Relaxed crystal structures

Ge2MoO6 (C2/c), relaxed in r2SCAN+U+rVV10:
{"group": "C2/c", "cell": {"a": 9.831, "b": 9.001, "c": 5.608, "beta": 109.49}, "sites": [["Ge", "8f", 0.1952, 0.0886, 0.2344], ["Mo", "4e", 0, 0.407, 0.25], ["O", "8f", 0.1138, 0.4259, 0.6438], ["O", "8f", 0.1298, 0.0184, 0.4637], ["O", "8f", 0.1344, 0.2692, 0.182]]}

Fe2Mo3O12 (Pbcn), relaxed in r2SCAN+U+rVV10:
{"group": "Pbcn", "cell": {"a": 12.659, "b": 9.283, "c": 9.299}, "sites": [["Fe", "8d", 0.1207, 0.2512, 0.0379], ["Mo", "4c", 0, 0.5202, 0.25], ["Mo", "8d", 0.1465, 0.0929, 0.3731], ["O", "8d", 0.0217, 0.1672, 0.4113], ["O", "8d", 0.0504, 0.3731, 0.8909], ["O", "8d", 0.1015, 0.4079, 0.1845], ["O", "8d", 0.1419, 0.0959, 0.8955], ["O", "8d", 0.1819, 0.1287, 0.193], ["O", "8d", 0.2401, 0.1681, 0.4913]]}

Ga2Mo3O12 (Pbcn), relaxed in r2SCAN+U+rVV10:
{"group": "Pbcn", "cell": {"a": 12.541, "b": 9.164, "c": 9.195}, "sites": [["Ga", "8d", 0.1208, 0.2508, 0.0382], ["Mo", "4c", 0, 0.5208, 0.25], ["Mo", "8d", 0.1464, 0.0936, 0.3741], ["O", "8d", 0.0208, 0.1694, 0.4128], ["O", "8d", 0.0527, 0.3719, 0.8912], ["O", "8d", 0.1018, 0.407, 0.1819], ["O", "8d", 0.1412, 0.0975, 0.8963], ["O", "8d", 0.1812, 0.129, 0.1914], ["O", "8d", 0.2409, 0.1698, 0.4931]]}
